Relaxed structures: GaAs0.875P0.125/Si0.125Ge0.875 on GaAs0.25P0.75(110)

Each layer is strained to the substrate's lattice, and an alloy is one quasirandom cell.

Bulk GaAs0.875P0.125, strained in its (110) plane (14 As, 16 Ga and 2 P atoms), relaxed in r2SCAN+rVV10:
32
Lattice="7.7626 0 0 0 10.978 0 0 0 8.0668" pbc="T T T"
Ga 7.759 0.015 1.007
Ga 3.886 0.053 0.96
As 1.948 4.09 1
As 5.815 4.087 1.001
Ga 3.889 5.516 1.009
Ga 7.755 5.505 1.002
As 1.951 9.602 1.001
As 5.813 9.596 1.002
As 3.888 1.338 3.031
As 7.756 1.344 3.033
Ga 1.944 2.749 3.031
Ga 5.818 2.758 3.025
As 3.89 6.857 3.033
As 7.753 6.859 3.032
Ga 1.948 8.262 3.027
Ga 5.813 8.298 3.073
As 1.947 4.087 5.05
As 5.816 4.088 5.049
Ga 0 5.495 5.049
Ga 3.881 5.505 5.042
As 1.948 9.604 5.049
P 5.813 9.607 5.05
Ga 7.72 10.959 5.045
Ga 3.923 0.016 5.087
P 3.89 1.347 7.05
Ga 5.822 8.29 7.012
As 7.757 1.346 7.052
Ga 1.985 2.711 7.051
Ga 5.78 2.723 7.058
As 3.891 6.857 7.051
As 7.752 6.857 7.052
Ga 1.94 8.25 7.057

A superlattice of the two layers (28 As, 32 Ga, 56 Ge, 4 P and 8 Si atoms), relaxed in r2SCAN:
128
Lattice="7.7626 0 0 0 10.978 0 0 0 32.2149" pbc="T T T"
As 1.94 4.062 1.042
As 5.821 4.064 1.025
Ga 3.881 5.498 0.984
Ga 7.762 5.498 1.001
As 1.941 9.543 1.023
As 5.821 9.546 1.044
Ga 0.002 10.971 0.967
Ga 3.879 10.975 0.991
As 7.753 1.252 3.044
Ga 1.944 2.65 3.037
Ga 5.818 2.671 3.026
Ga 1.944 8.164 3.038
As 3.891 1.247 3.074
As 3.894 6.77 3.055
As 7.749 6.775 3.074
Ga 5.816 8.213 3.102
As 1.947 4.001 5.053
As 5.816 4.003 5.053
Ga 0.001 5.408 5.074
Ga 3.881 5.42 5.061
As 1.949 9.524 5.053
P 5.813 9.53 5.069
Ga 3.922 10.914 5.123
Ga 7.72 10.879 5.063
Ga 5.824 8.205 7.021
P 3.89 1.269 7.076
As 7.758 1.263 7.072
Ga 1.985 2.631 7.06
Ga 5.782 2.64 7.065
As 3.891 6.774 7.068
As 7.754 6.773 7.071
Ga 1.94 8.168 7.062
Ga 3.887 10.948 9.043
As 1.948 4.009 9.071
As 5.817 4.005 9.072
Ga 3.89 5.433 9.09
Ga 7.756 5.422 9.084
As 1.952 9.52 9.072
As 5.814 9.514 9.073
Ga 7.76 10.91 9.097
As 3.888 1.258 11.11
As 7.758 1.265 11.128
Ga 1.947 2.67 11.1
Ga 5.817 2.677 11.095
As 3.891 6.771 11.117
As 7.755 6.777 11.109
Ga 1.95 8.178 11.094
Ga 5.814 8.213 11.135
As 1.948 3.998 13.119
As 5.817 3.999 13.117
Ga 0.001 5.403 13.117
Ga 3.882 5.419 13.13
As 1.951 9.514 13.113
P 5.812 9.52 13.098
Ga 7.721 10.862 13.135
Ga 3.923 10.904 13.158
P 3.892 1.292 15.099
As 3.893 6.833 15.116
As 7.752 6.816 15.09
Ga 5.832 8.284 15.104
As 7.755 1.281 15.151
Ga 1.99 2.667 15.152
Ga 5.775 2.688 15.163
Ga 1.931 8.233 15.169
Ge 3.879 0.069 17.113
Ge 1.947 4.105 17.096
Ge 5.816 4.11 17.111
Ge 0.001 5.513 17.142
Ge 1.905 9.663 17.114
Ge 5.857 9.667 17.093
Si 0.003 0.076 17.193
Ge 3.881 5.527 17.172
Si 0.012 1.431 19.12
Ge 3.869 1.454 19.119
Ge 0.012 6.933 19.12
Ge 3.869 6.943 19.139
Ge 5.823 8.333 19.124
Ge 5.854 2.81 19.154
Ge 1.908 2.851 19.176
Ge 1.939 8.372 19.171
Ge 0.025 0.097 21.112
Ge 3.855 0.069 21.121
Ge 0.025 5.569 21.134
Ge 3.855 5.557 21.14
Ge 5.829 9.674 21.139
Si 1.931 4.18 21.156
Ge 5.83 4.173 21.154
Si 1.932 9.681 21.155
Ge 3.873 1.438 23.132
Ge 1.934 2.857 23.14
Ge 0.008 6.931 23.142
Ge 3.872 6.939 23.147
Ge 1.932 8.366 23.143
Ge 0.008 1.416 23.169
Ge 5.827 2.828 23.165
Ge 5.829 8.338 23.162
Si 0.007 0.123 25.182
Ge 3.875 0.104 25.159
Ge 1.938 4.177 25.179
Ge 5.824 4.18 25.18
Ge 0.005 5.592 25.163
Ge 3.876 5.59 25.166
Ge 1.909 9.702 25.18
Ge 5.853 9.707 25.18
Si 0.009 1.422 27.14
Ge 3.872 1.44 27.181
Ge 1.909 2.835 27.212
Ge 5.853 2.804 27.186
Ge 0.007 6.933 27.182
Ge 3.872 6.94 27.174
Ge 5.825 8.335 27.193
Ge 1.936 8.362 27.213
Ge 0.026 0.112 29.138
Ge 3.854 0.086 29.193
Si 1.932 4.189 29.189
Ge 5.828 4.182 29.19
Ge 0.024 5.575 29.189
Ge 3.855 5.563 29.169
Si 1.933 9.696 29.193
Ge 5.828 9.692 29.208
Ge 1.937 8.302 31.137
Ge 0.013 1.388 31.207
Ge 3.867 1.394 31.236
Ge 1.938 2.822 31.151
Ge 5.823 2.778 31.169
Ge 0.013 6.872 31.235
Ge 3.867 6.872 31.213
Ge 5.824 8.264 31.179
